Relaxed structures from a DFT study of the Σ21 (4-21)[11-2] symmetric tilt grain boundary in fcc Al

They can include metastable forms and reference structures, such as a clean host or a free molecule. Learned potentials proposed many of the starting structures, and made any amorphous part.

One form of the boundary (Al60), relaxed in r2SCAN:
60
Lattice="4.8924 0 0 0 7.4733 0 0 0 26.9321" pbc="T T T"
Al 3.261 5.347 0.012
Al 4.076 2.663 0.491
Al 0 0 0.901
Al 0.816 4.81 1.311
Al 1.632 2.126 1.79
Al 2.448 6.927 2.214
Al 3.251 4.292 2.633
Al 4.086 1.594 3.103
Al 4.887 6.389 3.539
Al 0.806 3.777 3.901
Al 1.66 1.015 4.396
Al 2.403 5.89 4.972
Al 3.242 3.251 5.197
Al 4.103 0.448 5.725
Al 4.863 5.327 6.248
Al 0.79 2.638 6.349
Al 3.222 2.112 7.634
Al 2.411 4.778 7.634
Al 1.411 7.465 7.634
Al 0.79 2.638 8.919
Al 4.863 5.327 9.02
Al 4.103 0.448 9.542
Al 3.242 3.251 10.07
Al 2.403 5.89 10.296
Al 1.66 1.015 10.872
Al 0.806 3.777 11.366
Al 4.887 6.389 11.729
Al 4.086 1.594 12.165
Al 3.251 4.292 12.635
Al 2.448 6.927 13.054
Al 1.632 2.126 13.478
Al 0.816 4.81 13.957
Al 0 0 14.367
Al 4.076 2.663 14.777
Al 3.261 5.347 15.256
Al 2.445 0.547 15.68
Al 1.642 3.181 16.099
Al 0.806 5.879 16.569
Al 0.006 1.084 17.005
Al 4.086 3.696 17.367
Al 3.232 6.458 17.862
Al 2.49 1.583 18.438
Al 1.65 4.222 18.663
Al 0.789 7.025 19.191
Al 0.03 2.147 19.714
Al 4.103 4.836 19.815
Al 3.481 0.008 21.1
Al 2.481 2.696 21.1
Al 1.67 5.361 21.1
Al 4.103 4.836 22.385
Al 0.03 2.147 22.486
Al 0.789 7.025 23.008
Al 1.65 4.222 23.536
Al 2.49 1.583 23.762
Al 3.232 6.458 24.338
Al 4.086 3.696 24.832
Al 0.006 1.084 25.195
Al 0.806 5.879 25.631
Al 1.642 3.181 26.101
Al 2.445 0.547 26.52

One form of the boundary (Al60), relaxed in r2SCAN:
60
Lattice="4.8924 0 0 0 7.4733 0 0 0 26.9322" pbc="T T T"
Al 4.891 4.283 0.011
Al 0.814 1.61 0.435
Al 1.63 6.4 0.914
Al 2.446 3.737 1.324
Al 3.262 1.073 1.734
Al 4.078 5.863 2.213
Al 0.002 3.19 2.637
Al 0.804 0.556 3.056
Al 1.64 5.331 3.526
Al 2.441 2.653 3.961
Al 3.253 0.04 4.324
Al 4.106 4.752 4.819
Al 4.849 2.154 5.395
Al 0.796 6.988 5.62
Al 1.657 4.185 6.148
Al 2.416 1.59 6.671
Al 3.236 6.374 6.772
Al 4.857 1.041 8.057
Al 3.857 3.729 8.057
Al 0.776 5.849 8.057
Al 3.236 6.374 9.342
Al 2.416 1.59 9.443
Al 1.657 4.185 9.965
Al 0.796 6.988 10.493
Al 4.849 2.154 10.719
Al 4.106 4.752 11.295
Al 3.253 0.04 11.789
Al 2.441 2.653 12.152
Al 1.64 5.331 12.588
Al 0.804 0.556 13.058
Al 0.002 3.19 13.477
Al 4.078 5.863 13.901
Al 3.262 1.073 14.38
Al 2.446 3.737 14.79
Al 1.63 6.4 15.2
Al 0.814 1.61 15.679
Al 4.891 4.283 16.103
Al 4.088 6.917 16.522
Al 3.252 2.143 16.992
Al 2.452 4.821 17.428
Al 1.64 7.433 17.79
Al 0.786 2.721 18.285
Al 0.043 5.32 18.861
Al 4.096 0.486 19.086
Al 3.236 3.289 19.614
Al 2.476 5.883 20.137
Al 1.656 1.099 20.238
Al 4.116 1.624 21.523
Al 1.035 3.745 21.523
Al 0.035 6.432 21.523
Al 1.656 1.099 22.808
Al 2.476 5.883 22.909
Al 3.236 3.289 23.431
Al 4.096 0.486 23.959
Al 0.043 5.32 24.185
Al 0.786 2.721 24.761
Al 1.64 7.433 25.255
Al 2.452 4.821 25.618
Al 3.252 2.143 26.054
Al 4.088 6.917 26.524

One form of the boundary (Al126), relaxed in r2SCAN:
126
Lattice="4.8924 7.4733 0 -4.8924 7.4733 0 0 0 28.2221" pbc="T T T"
Al -0.372 12.566 0.339
Al -0.376 5.092 0.36
Al 0.458 2.4 0.813
Al 0.457 9.878 0.791
Al -3.631 7.215 1.226
Al 1.263 7.214 1.216
Al 2.078 4.542 1.667
Al -2.813 4.552 1.664
Al -1.991 9.335 2.133
Al 2.901 9.336 2.118
Al -1.201 6.697 2.569
Al 3.701 6.7 2.55
Al -0.368 11.513 2.926
Al -0.36 4.028 2.966
Al 0.468 1.309 3.437
Al 0.451 8.782 3.419
Al 1.261 6.16 3.815
Al -3.636 6.176 3.851
Al 2.098 3.444 4.286
Al 2.107 10.929 4.256
Al 2.863 8.291 4.831
Al -2.034 8.298 4.932
Al 3.684 5.648 5.154
Al -1.205 5.655 5.178
Al -0.292 10.428 5.439
Al -0.388 2.892 5.507
Al 0.497 7.731 6.136
Al -4.531 7.726 6.195
Al 1.23 5.055 6.318
Al 1.223 12.453 6.329
Al -1.215 4.372 7.616
Al -2.217 6.939 7.648
Al 2.796 7.164 7.632
Al -1.105 9.281 7.617
Al -1.269 11.929 7.627
Al 1.23 2.52 7.65
Al 1.791 9.833 8.002
Al 1.188 5.032 8.947
Al 1.162 12.489 8.948
Al -4.577 7.729 9.071
Al 0.38 7.656 9.152
Al -0.488 2.87 9.723
Al -0.394 10.421 9.838
Al -1.278 5.612 10.097
Al 3.621 5.638 10.11
Al -2.107 8.281 10.35
Al 2.769 8.269 10.409
Al 2.006 3.427 10.986
Al 2.016 10.903 10.998
Al -3.714 6.157 11.426
Al 1.184 6.135 11.451
Al 0.373 1.294 11.813
Al 0.367 8.758 11.85
Al -0.446 3.996 12.289
Al -0.449 11.493 12.338
Al -1.281 6.671 12.697
Al 3.621 6.679 12.714
Al -2.077 9.313 13.134
Al 2.816 9.314 13.135
Al -2.893 4.527 13.6
Al 1.995 4.522 13.604
Al -3.715 7.201 14.041
Al 1.182 7.193 14.05
Al 0.372 2.381 14.45
Al 0.376 9.855 14.471
Al -0.457 5.069 14.902
Al -0.458 12.547 14.924
Al -1.263 7.733 15.327
Al 3.631 7.732 15.337
Al -2.078 10.404 15.778
Al 2.813 10.395 15.775
Al -2.901 5.611 16.229
Al 1.991 5.611 16.244
Al -3.701 8.247 16.661
Al 1.201 8.25 16.68
Al 0.368 3.434 17.037
Al 0.36 10.919 17.077
Al -0.451 6.165 17.53
Al -0.468 13.638 17.548
Al -1.261 8.787 17.926
Al 3.636 8.771 17.962
Al -2.107 4.017 18.367
Al -2.098 11.502 18.397
Al -2.863 6.656 18.942
Al 2.034 6.648 19.043
Al -3.684 9.299 19.265
Al 1.205 9.292 19.289
Al 0.292 4.519 19.55
Al 0.388 12.055 19.618
Al -0.497 7.216 20.247
Al 4.531 7.221 20.306
Al -1.223 2.494 20.44
Al -1.23 9.892 20.429
Al 1.269 3.017 21.738
Al 1.105 5.666 21.728
Al -2.796 7.783 21.743
Al 1.215 10.575 21.727
Al 2.217 8.008 21.759
Al -1.23 12.427 21.761
Al -1.791 5.113 22.113
Al -1.162 2.458 23.059
Al -1.188 9.915 23.058
Al 4.577 7.218 23.182
Al -0.38 7.29 23.263
Al 0.488 12.077 23.834
Al 0.394 4.525 23.949
Al -3.621 9.308 24.221
Al 1.278 9.334 24.208
Al -2.769 6.678 24.52
Al 2.107 6.666 24.461
Al -2.016 4.044 25.109
Al -2.006 11.52 25.097
Al 3.714 8.79 25.537
Al -1.184 8.811 25.562
Al -0.373 13.653 25.924
Al -0.366 6.189 25.961
Al 0.449 3.454 26.449
Al 0.446 10.95 26.4
Al -3.621 8.267 26.826
Al 1.281 8.275 26.808
Al -2.816 5.633 27.246
Al 2.077 5.634 27.245
Al -1.995 10.425 27.715
Al 2.893 10.42 27.711
Al 3.715 7.746 28.152
Al -1.182 7.754 28.162

One form of the boundary (Al64), relaxed in r2SCAN:
64
Lattice="4.8924 0 0 0 7.4733 0 0 0 28.7108" pbc="T T T"
Al 3.26 6.944 0.022
Al 4.079 4.266 0.471
Al 4.888 1.599 0.9
Al 0.818 6.404 1.34
Al 1.631 3.729 1.769
Al 2.437 1.055 2.223
Al 3.274 5.874 2.637
Al 4.068 3.19 3.088
Al 4.873 0.555 3.526
Al 0.863 5.33 3.952
Al 1.595 2.663 4.385
Al 2.447 7.468 4.878
Al 3.347 4.801 5.216
Al 3.928 2.185 5.823
Al 0.016 6.896 6.073
Al 1.078 4.276 6.631
Al 1.371 1.536 6.954
Al 3.817 5.272 7.894
Al 3.524 0.54 8.218
Al 2.462 3.159 8.775
Al 1.481 5.922 9.025
Al 0.901 1.065 9.633
Al 0 3.731 9.971
Al 4.041 6.4 10.463
Al 3.309 1.593 10.896
Al 2.427 4.292 11.322
Al 1.621 6.927 11.76
Al 0.827 2.137 12.212
Al 4.883 4.792 12.625
Al 4.077 7.465 13.08
Al 3.264 2.667 13.508
Al 2.442 5.336 13.949
Al 1.633 0.529 14.377
Al 0.814 3.208 14.827
Al 0.004 5.874 15.255
Al 4.075 1.069 15.695
Al 3.261 3.745 16.124
Al 2.455 6.418 16.579
Al 1.619 1.599 16.992
Al 0.825 4.283 17.444
Al 0.019 6.918 17.882
Al 4.029 2.144 18.308
Al 3.297 4.81 18.741
Al 2.446 0.005 19.233
Al 1.546 2.672 19.571
Al 0.965 5.288 20.178
Al 4.876 0.577 20.429
Al 3.814 3.197 20.986
Al 3.521 5.937 21.31
Al 1.075 2.201 22.249
Al 1.368 6.934 22.573
Al 2.43 4.314 23.131
Al 3.411 1.552 23.381
Al 3.992 6.409 23.988
Al 0 3.742 24.326
Al 0.851 1.073 24.818
Al 1.583 5.88 25.251
Al 2.466 3.181 25.677
Al 3.271 0.546 26.115
Al 4.065 5.336 26.567
Al 0.009 2.682 26.98
Al 0.815 0.008 27.435
Al 1.629 4.806 27.864
Al 2.451 2.138 28.304

One form of the boundary (Al124), relaxed in r2SCAN:
124
Lattice="9.7849 0 0 0 7.4733 0 0 0 27.859" pbc="T T T"
Al 1.642 6.397 0.024
Al 6.507 6.425 0.005
Al 7.334 3.741 0.433
Al 2.451 3.732 0.482
Al 3.278 1.048 0.91
Al 8.143 1.076 0.891
Al 4.069 5.88 1.342
Al 8.967 5.884 1.281
Al 0.006 3.19 1.773
Al 4.905 3.191 1.78
Al 0.829 0.501 2.209
Al 5.686 0.556 2.25
Al 6.508 5.372 2.583
Al 1.642 5.34 2.656
Al 2.481 2.64 3.108
Al 7.334 2.651 3.087
Al 8.149 7.467 3.484
Al 3.25 0.031 3.566
Al 8.981 4.845 3.823
Al 4.077 4.796 3.939
Al 0.051 2.048 4.35
Al 4.831 2.174 4.644
Al 0.806 6.929 4.891
Al 5.669 6.983 4.879
Al 6.511 4.344 5.1
Al 1.684 4.19 5.243
Al 7.36 1.511 5.725
Al 2.336 1.561 5.964
Al 3.24 6.322 6.089
Al 8.154 6.396 6.079
Al 8.937 3.687 6.184
Al 4.693 0.938 7.422
Al 9.671 1.041 7.422
Al 6.128 3.176 7.422
Al 3.419 3.744 7.422
Al 0.789 5.685 7.422
Al 5.706 5.816 7.422
Al 8.937 3.687 8.661
Al 3.24 6.322 8.756
Al 8.154 6.396 8.766
Al 2.336 1.561 8.881
Al 7.36 1.511 9.12
Al 1.684 4.19 9.601
Al 6.511 4.344 9.745
Al 0.806 6.929 9.954
Al 5.669 6.983 9.966
Al 4.831 2.174 10.201
Al 0.051 2.048 10.495
Al 4.077 4.796 10.906
Al 8.981 4.845 11.021
Al 3.25 0.031 11.279
Al 8.149 7.467 11.361
Al 2.481 2.64 11.737
Al 7.334 2.651 11.758
Al 1.642 5.34 12.188
Al 6.508 5.372 12.262
Al 0.829 0.501 12.636
Al 5.686 0.556 12.595
Al 0.006 3.19 13.072
Al 4.905 3.191 13.065
Al 4.069 5.88 13.502
Al 8.967 5.884 13.564
Al 3.278 1.048 13.935
Al 8.143 1.076 13.953
Al 2.451 3.732 14.363
Al 7.334 3.741 14.411
Al 1.642 6.397 14.821
Al 6.507 6.425 14.84
Al 0.818 1.589 15.21
Al 5.716 1.593 15.272
Al 4.88 4.282 15.71
Al 9.779 4.283 15.702
Al 8.955 6.972 16.138
Al 4.099 6.917 16.179
Al 3.277 2.102 16.513
Al 8.143 2.133 16.586
Al 2.451 4.823 17.016
Al 7.304 4.833 17.037
Al 1.636 0.006 17.414
Al 6.535 7.442 17.495
Al 0.804 2.628 17.753
Al 5.708 2.677 17.868
Al 9.734 5.426 18.28
Al 4.954 5.3 18.573
Al 4.116 0.491 18.808
Al 8.978 0.545 18.82
Al 3.274 3.13 19.03
Al 8.101 3.284 19.173
Al 2.425 5.962 19.654
Al 7.448 5.913 19.893
Al 1.631 1.077 20.008
Al 6.545 1.151 20.018
Al 0.847 3.786 20.114
Al 4.079 1.657 21.352
Al 8.996 1.789 21.352
Al 6.366 3.729 21.352
Al 3.657 4.297 21.352
Al 0.114 6.433 21.352
Al 5.092 6.536 21.352
Al 0.847 3.786 22.59
Al 1.631 1.077 22.696
Al 6.545 1.151 22.685
Al 7.448 5.913 22.811
Al 2.425 5.962 23.05
Al 8.101 3.284 23.531
Al 3.274 3.13 23.674
Al 4.116 0.491 23.896
Al 8.978 0.545 23.883
Al 4.954 5.3 24.131
Al 9.734 5.426 24.424
Al 5.708 2.677 24.835
Al 0.804 2.628 24.951
Al 6.535 7.442 25.208
Al 1.636 0.006 25.29
Al 2.451 4.823 25.688
Al 7.304 4.833 25.667
Al 8.143 2.133 26.118
Al 3.277 2.102 26.191
Al 4.099 6.917 26.524
Al 8.955 6.972 26.566
Al 4.88 4.282 26.994
Al 9.779 4.283 27.001
Al 5.716 1.593 27.432
Al 0.818 1.589 27.494

The cleaved cell (Al60), relaxed in r2SCAN:
60
Lattice="4.8924 0 0 0 7.4733 0 0 0 39.9321" pbc="T T F"
Al 3.22 2.193 7.082
Al 2.47 4.813 7.461
Al 1.716 0.022 7.838
Al 0.776 2.712 8.204
Al 0.027 5.369 8.613
Al 4.145 0.508 9.099
Al 3.26 3.217 9.634
Al 2.468 5.888 10.036
Al 1.637 1.092 10.441
Al 0.806 3.738 10.874
Al 0.005 6.381 11.297
Al 4.073 1.57 11.73
Al 3.259 4.268 12.196
Al 2.437 6.937 12.615
Al 1.615 2.132 13.039
Al 0.809 4.797 13.486
Al 4.882 7.466 13.923
Al 4.076 2.659 14.34
Al 3.256 5.344 14.811
Al 2.442 0.55 15.247
Al 1.65 3.182 15.647
Al 0.806 5.873 16.109
Al 0.006 1.083 16.544
Al 4.088 3.693 16.897
Al 3.23 6.452 17.409
Al 2.488 1.582 17.97
Al 1.654 4.213 18.19
Al 0.787 7.03 18.724
Al 0.03 2.145 19.234
Al 4.108 4.822 19.341
Al 3.464 0.026 20.609
Al 2.476 2.686 20.616
Al 1.678 5.356 20.619
Al 4.107 4.838 21.907
Al 0.022 2.148 22.004
Al 0.79 7.033 22.5
Al 1.653 4.211 23.055
Al 2.485 1.576 23.281
Al 3.221 6.445 23.852
Al 4.081 3.69 24.337
Al 4.884 1.076 24.686
Al 0.784 5.865 25.118
Al 1.629 3.163 25.586
Al 2.42 0.529 26.011
Al 3.232 5.329 26.444
Al 4.042 2.65 26.913
Al 4.858 7.462 27.323
Al 0.79 4.791 27.734
Al 1.604 2.099 28.209
Al 2.429 6.912 28.636
Al 3.226 4.26 29.065
Al 4.054 1.615 29.5
Al 4.885 6.415 29.896
Al 0.785 3.741 30.301
Al 1.671 1.033 30.84
Al 2.445 5.894 31.315
Al 3.197 3.235 31.724
Al 4.132 0.54 32.104
Al 0 5.341 32.48
Al 0.749 2.721 32.851
